Tetragonal Ba2MgCl4I2 from first principles

This crystal was built from Ba2CuCl4I2 (I4/mmm; itself a randomly generated crystal) by replacing Cu by Mg.

Quantum ESPRESSO relaxed the cell in PBEsol, with GBRV 1.5 ultrasoft PBEsol pseudopotentials, cutoffs of 45 Ry for the orbitals and 360 Ry for the density, and Gaussian smearing of 0.1 eV. That geometry also served for LDA (GPAW). A copy was also relaxed with the machine-learned potential MACE-MPA-0.

Computing times, on virtual CPUs of a shared server
Method | k-points | One run
PBEsol (Quantum ESPRESSO) | 6×6×6 | 2.1 min on 8 CPUs
LDA (GPAW) | 6×6×6 | not given
MACE-MPA-0 | n/a | under 1 s on 1 CPU
One run is the wall time to compute the 9-atom cell from scratch, at fixed geometry with those k-points, plus any analysis of its bands, orbitals and charges, which differs between methods.

A machine-learned potential finds that this structure, once disturbed, distorts and gains at least 51 meV per atom. Spin-orbit coupling is left out of the properties listed below, though the crystal holds I. The formation energy's elemental references include the I2 molecule.

Property | Method and value
Band gap (eV) | PBEsol gives 3.58, LDA gives 3.37
Formation energy (eV/atom) | PBEsol gives −2.086, MACE-MPA-0 gives −2.127
Volume per atom (Å³) | PBEsol gives 36.06, MACE-MPA-0 gives 37.98
Harmonic-mean electron mass (m_e) | LDA gives 0.405
Harmonic-mean hole mass (m_e) | LDA gives 1.23

In PBEsol the gap is direct; the valence edge is mainly I p.

At 0 K, MACE-MPA-0 finds it unstable, with imaginary vibration at the zone centre (down to 52i cm⁻¹).

The crystal is tetragonal (I4/mmm). Its primitive cell in extended XYZ format, in Å:
9
Lattice="-3.9677 3.9677 5.1535 3.9677 -3.9677 5.1535 3.9677 3.9677 -5.1535" pbc="T T T"
Cl 0 2.401 5.153
Cl 2.401 0 5.153
Cl 3.968 1.566 0
Cl 1.566 3.968 0
Mg 0 0 5.153
I 0 0 8.144
I 0 0 2.163
Ba 0 3.968 2.577
Ba 3.968 0 2.577

Ba has 4 Cl at 3.02 Å; Mg has 4 Cl at 2.40 and 2 I at 2.99 Å.